Relaxed crystal structures

Cu3SiO4 (C2), relaxed in HSE06:
{"group": "C2", "cell": {"a": 10.161, "b": 4.406, "c": 4.408, "beta": 115.09}, "sites": [["Cu", "2a", 0, 0, 0], ["Cu", "4c", 0.2499, 0.9721, 0.7575], ["Si", "2b", 0, 0.5034, 0.5], ["O", "4c", 0.0985, 0.2848, 0.8132], ["O", "4c", 0.099, 0.7205, 0.3781]]}

SrCuO2 (P4/mmm), relaxed in HSE06:
{"group": "P4/mmm", "cell": {"a": 3.921, "c": 3.439}, "sites": [["Cu", "1a", 0, 0, 0], ["Sr", "1d", 0.5, 0.5, 0.5], ["O", "2f", 0, 0.5, 0]]}

SrLaCu2O4 (Pmma), relaxed in HSE06:
{"group": "Pmma", "cell": {"a": 7.529, "b": 3.742, "c": 8.546}, "sites": [["Cu", "2a", 0, 0, 0], ["Cu", "2c", 0, 0, 0.5], ["La", "2f", 0.25, 0.5, 0.206], ["Sr", "2f", 0.25, 0.5, 0.7892], ["O", "2b", 0, 0.5, 0], ["O", "2e", 0.25, 0, 0.0043], ["O", "4i", 0.0269, 0, 0.2906]]}

CaLaCu2O4 (Pmma), relaxed in HSE06:
{"group": "Pmma", "cell": {"a": 7.505, "b": 3.73, "c": 8.447}, "sites": [["Cu", "2a", 0, 0, 0], ["Cu", "2c", 0, 0, 0.5], ["La", "2f", 0.25, 0.5, 0.2137], ["Ca", "2f", 0.25, 0.5, 0.8128], ["O", "2b", 0, 0.5, 0], ["O", "2e", 0.25, 0, 0.9838], ["O", "4i", 0.0376, 0, 0.2897]]}

NaLa2Cu3O6 (P4/mmm), relaxed in HSE06:
{"group": "P4/mmm", "cell": {"a": 3.779, "c": 11.783}, "sites": [["Cu", "1a", 0, 0, 0], ["Cu", "2g", 0, 0, 0.367], ["Na", "1d", 0.5, 0.5, 0.5], ["La", "2h", 0.5, 0.5, 0.2188], ["O", "2g", 0, 0, 0.1527], ["O", "4i", 0, 0.5, 0.3507]]}

SrCuO2 (P42/mmc), relaxed in HSE06:
{"group": "P4_2/mmc", "cell": {"a": 3.72, "c": 7.912}, "sites": [["Cu", "2a", 0, 0, 0], ["Sr", "2f", 0.5, 0.5, 0.25], ["O", "2e", 0, 0, 0.25], ["O", "2c", 0, 0.5, 0]]}

BaLaCu2O4 (Pmma), relaxed in HSE06:
{"group": "Pmma", "cell": {"a": 7.668, "b": 3.768, "c": 8.634}, "sites": [["Cu", "2a", 0, 0, 0], ["Cu", "2c", 0, 0, 0.5], ["La", "2f", 0.25, 0.5, 0.2031], ["Ba", "2f", 0.25, 0.5, 0.773], ["O", "2b", 0, 0.5, 0], ["O", "2e", 0.25, 0, 0.0072], ["O", "4i", 0.0378, 0, 0.2939]]}

Sr2LaCu3O6 (Pmma), relaxed in HSE06:
{"group": "Pmma", "cell": {"a": 7.698, "b": 3.824, "c": 11.851}, "sites": [["Cu", "2a", 0, 0, 0], ["Cu", "4i", -0.0005, 0, 0.3487], ["La", "2f", 0.25, 0.5, 0.2079], ["Sr", "2f", 0.25, 0.5, 0.7929], ["Sr", "2f", 0.25, 0.5, 0.5038], ["O", "4i", 0.0357, 0, 0.1498], ["O", "4j", 0.0058, 0.5, 0.3516], ["O", "2e", 0.25, 0, 0.3557], ["O", "2e", 0.25, 0, 0.6508]]}

BaLaCu2O4 (Pmma), relaxed in PBE0:
{"group": "Pmma", "cell": {"a": 7.668, "b": 3.768, "c": 8.633}, "sites": [["Cu", "2a", 0, 0, 0], ["Cu", "2c", 0, 0, 0.5], ["La", "2f", 0.25, 0.5, 0.2031], ["Ba", "2f", 0.25, 0.5, 0.7728], ["O", "2b", 0, 0.5, 0], ["O", "2e", 0.25, 0, 0.0072], ["O", "4i", 0.0377, 0, 0.294]]}

BaLaCu2O4 (Cmmm), relaxed in HSE06:
{"group": "Cmmm", "cell": {"a": 7.692, "b": 17.24, "c": 3.773}, "sites": [["Cu", "4g", 0.2507, 0, 0], ["Cu", "4e", 0.25, 0.25, 0], ["La", "4j", 0, 0.1043, 0.5], ["Ba", "4j", 0, 0.3897, 0.5], ["O", "2a", 0, 0, 0], ["O", "2b", 0.5, 0, 0], ["O", "4h", 0.2337, 0, 0.5], ["O", "8p", 0.2088, 0.1471, 0]]}

BaLaCu2O4 (Pmma), relaxed in HSE06:
{"group": "Pmma", "cell": {"a": 7.269, "b": 3.756, "c": 8.877}, "sites": [["Cu", "2a", 0, 0, 0], ["Cu", "2c", 0, 0, 0.5], ["La", "2f", 0.25, 0.5, 0.2613], ["Ba", "2f", 0.25, 0.5, 0.7545], ["O", "2d", 0, 0.5, 0.5], ["O", "2e", 0.25, 0, 0.0107], ["O", "4i", 0.0327, 0, 0.2849]]}
